Relaxed structures: Fm-3m HfN(100) on I-4 BAsO4(100)

6 cells of HfN(100) on 2 of BAsO4(100), with [001] along [010]; the film is strained by +0.5% and −1.5% in the plane and +0.4% along its normal. The learned potential PET-MAD placed the film on the substrate, for up to three pairs of terminations. DFT then relaxed up to 6 Å on each side of the interface, with the rest of the substrate held and the rest of the film rigid, and the same atoms of each slab alone.

The interface (18 As, 18 B, 36 Hf, 36 N and 72 O atoms), relaxed in r2SCAN+rVV10:
180
Lattice="4.4472 0 0 0 13.6092 0 0 0 48" pbc="T T F"
O 2.957 4.058 7.149
O 2.957 10.863 7.149
O 0.923 5.933 7.84
O 0.923 12.737 7.84
As 2.28 4.945 8.287
As 2.28 11.75 8.287
B 0.138 6.535 8.784
B 0.138 13.34 8.784
O 3.295 6.198 9.033
O 3.295 13.002 9.033
O 0.7 0.785 9.492
O 0.7 7.59 9.492
O 1.547 4.258 9.688
O 1.547 11.063 9.688
O 3.2 2.603 9.969
O 3.2 9.407 9.969
As 4.418 1.728 10.72
B 2.213 3.441 10.671
As 4.418 8.532 10.72
B 2.213 10.245 10.671
O 1.208 2.638 11.403
O 1.208 9.442 11.403
O 2.947 4.206 11.696
O 2.947 11.011 11.696
O 3.715 0.8 11.938
O 3.715 7.605 11.938
O 0.993 6.006 12.203
O 0.993 12.811 12.203
B 0 0 12.93
As 2.224 5.103 12.93
B 0 6.805 12.93
As 2.224 11.908 12.93
O 3.455 6.006 13.663
O 3.455 12.811 13.663
O 0.734 0.798 13.922
O 0.734 7.603 13.922
O 1.49 4.2 14.161
O 1.49 11.005 14.161
O 3.216 2.604 14.42
O 3.216 9.409 14.42
As 0 1.701 15.153
B 2.224 3.402 15.153
As 0 8.506 15.153
B 2.224 10.207 15.153
O 1.232 2.604 15.887
O 1.232 9.409 15.887
O 2.957 4.2 16.145
O 2.957 11.005 16.145
O 3.714 0.798 16.385
O 3.714 7.603 16.385
O 0.992 6.006 16.643
O 0.992 12.811 16.643
B 0 0 17.377
As 2.224 5.103 17.377
B 0 6.805 17.377
As 2.224 11.908 17.377
O 3.455 6.006 18.111
O 3.455 12.811 18.111
O 0.734 0.798 18.369
O 0.734 7.603 18.369
O 1.49 4.2 18.609
O 1.49 11.005 18.609
O 3.216 2.604 18.867
O 3.216 9.409 18.867
As 0 1.701 19.601
B 2.224 3.402 19.601
As 0 8.506 19.601
B 2.224 10.207 19.601
O 1.232 2.604 20.334
O 1.232 9.409 20.334
O 2.957 4.2 20.593
O 2.957 11.005 20.593
O 3.714 0.798 20.832
O 3.714 7.603 20.832
O 0.992 6.006 21.091
O 0.992 12.811 21.091
As 2.201 5.074 21.842
B 4.428 6.776 21.809
As 2.213 11.903 21.803
B 4.433 13.6 21.821
O 3.438 5.978 22.538
O 3.431 12.807 22.549
O 0.695 0.806 22.828
O 0.691 7.55 22.82
O 1.419 10.972 22.95
O 1.517 4.198 23.123
O 3.034 9.24 23.088
O 3.321 2.744 23.54
As 4.318 8.537 23.906
B 2.14 10.121 23.898
As 0.05 1.696 24.105
B 2.215 3.481 24.228
O 1.112 9.393 24.652
O 1.315 2.505 24.838
O 3.002 10.787 24.805
O 3.631 7.723 25.236
O 2.681 4.309 25.318
O 1.071 12.529 25.329
O 3.948 0.748 25.425
O 0.721 6.047 25.73
As 2.592 11.858 26.085
B 0.313 13.375 26.077
B 0.094 7.18 26.16
As 1.839 5.027 26.651
O 0.655 3.88 27.304
O 2.113 10.682 27.318
O 0.233 7.775 27.352
O 0.389 13.377 27.426
Hf 0.271 3.678 29.248
Hf 2.428 10.492 29.238
Hf 0.229 8.196 29.263
Hf 0.242 12.801 29.31
N 2.506 3.67 29.531
Hf 2.478 5.94 29.506
N 2.452 8.213 29.503
N 0.194 10.488 29.506
N 2.475 12.774 29.53
Hf 2.473 1.421 29.564
N 0.248 1.463 29.571
N 0.246 5.925 29.55
N 0.253 3.687 31.639
N 2.463 5.956 31.644
N 0.23 8.217 31.613
N 2.442 10.484 31.623
N 0.236 12.752 31.624
N 2.466 1.408 31.652
Hf 2.454 8.247 31.744
Hf 0.219 10.477 31.73
Hf 0.241 1.428 31.791
Hf 2.476 3.686 31.778
Hf 0.24 5.949 31.765
Hf 2.461 12.715 31.76
Hf 2.458 1.413 33.938
Hf 2.457 5.944 33.932
Hf 0.229 8.227 33.95
Hf 2.451 10.479 33.949
Hf 0.237 3.676 33.971
Hf 0.231 12.738 33.952
N 0.235 1.399 34.082
N 2.456 3.682 34.079
N 0.234 5.949 34.07
N 2.451 8.211 34.06
N 0.23 10.482 34.055
N 2.452 12.748 34.066
Hf 0.23 1.407 36.274
N 2.454 1.407 36.274
N 0.23 3.676 36.274
Hf 2.454 3.676 36.274
Hf 0.23 5.944 36.274
N 2.454 5.944 36.274
N 0.23 8.212 36.274
Hf 2.454 8.212 36.274
Hf 0.23 10.48 36.274
N 2.454 10.48 36.274
N 0.23 12.748 36.274
Hf 2.454 12.748 36.274
N 0.232 1.407 38.547
Hf 2.454 1.407 38.529
Hf 0.231 3.675 38.529
N 2.455 3.675 38.547
N 0.232 5.943 38.547
Hf 2.454 5.944 38.529
Hf 0.231 8.212 38.529
N 2.455 8.211 38.547
N 0.232 10.48 38.547
Hf 2.454 10.48 38.529
Hf 0.231 12.748 38.529
N 2.455 12.748 38.547
Hf 0.233 1.408 40.691
Hf 2.457 3.676 40.691
Hf 0.233 5.944 40.691
Hf 2.457 8.212 40.691
Hf 0.233 10.48 40.691
Hf 2.457 12.749 40.691
N 2.457 1.407 40.898
N 0.233 3.676 40.898
N 2.457 5.944 40.898
N 0.233 8.212 40.898
N 2.457 10.48 40.898
N 0.233 12.748 40.898

The strained slab of Fm-3m HfN(100) alone (36 Hf and 36 N atoms), relaxed in r2SCAN+rVV10:
72
Lattice="4.4472 0 0 0 13.6092 0 0 0 25.6" pbc="T T F"
N 0.058 1.229 7.089
N 2.281 3.497 7.09
N 0.058 5.765 7.089
N 2.281 8.033 7.089
N 0.058 10.301 7.089
N 2.281 12.57 7.089
Hf 2.281 1.229 7.26
Hf 0.058 3.497 7.26
Hf 2.281 5.765 7.26
Hf 0.058 8.033 7.26
Hf 2.281 10.302 7.26
Hf 0.058 12.57 7.26
N 2.282 1.23 9.363
N 0.058 3.497 9.363
N 2.282 5.765 9.363
N 0.058 8.034 9.363
N 2.282 10.302 9.363
N 0.058 12.57 9.363
Hf 0.058 1.229 9.463
Hf 2.282 3.498 9.463
Hf 0.058 5.766 9.463
Hf 2.282 8.033 9.463
Hf 0.058 10.302 9.463
Hf 2.282 12.57 9.463
Hf 2.282 1.23 11.621
Hf 0.058 3.498 11.621
Hf 2.282 5.766 11.621
Hf 0.058 8.034 11.621
Hf 2.282 10.303 11.621
Hf 0.058 12.571 11.621
N 0.058 1.23 11.732
N 2.282 3.498 11.732
N 0.058 5.766 11.732
N 2.282 8.035 11.732
N 0.058 10.302 11.731
N 2.282 12.571 11.732
Hf 0.059 1.23 13.926
N 2.282 1.23 13.926
N 0.059 3.498 13.926
Hf 2.282 3.498 13.926
Hf 0.059 5.766 13.926
N 2.282 5.766 13.926
N 0.059 8.034 13.926
Hf 2.282 8.034 13.926
Hf 0.059 10.303 13.926
N 2.282 10.303 13.926
N 0.059 12.571 13.926
Hf 2.282 12.571 13.926
N 0.06 1.229 16.199
Hf 2.283 1.23 16.181
Hf 0.059 3.498 16.181
N 2.284 3.498 16.199
N 0.06 5.766 16.199
Hf 2.283 5.766 16.181
Hf 0.059 8.034 16.181
N 2.284 8.034 16.199
N 0.06 10.302 16.199
Hf 2.283 10.302 16.181
Hf 0.059 12.571 16.181
N 2.284 12.57 16.199
Hf 0.062 1.23 18.343
Hf 2.285 3.498 18.343
Hf 0.062 5.767 18.343
Hf 2.285 8.035 18.343
Hf 0.062 10.303 18.343
Hf 2.285 12.571 18.343
N 2.285 1.23 18.55
N 0.062 3.498 18.55
N 2.285 5.766 18.55
N 0.062 8.035 18.55
N 2.285 10.303 18.55
N 0.062 12.571 18.55
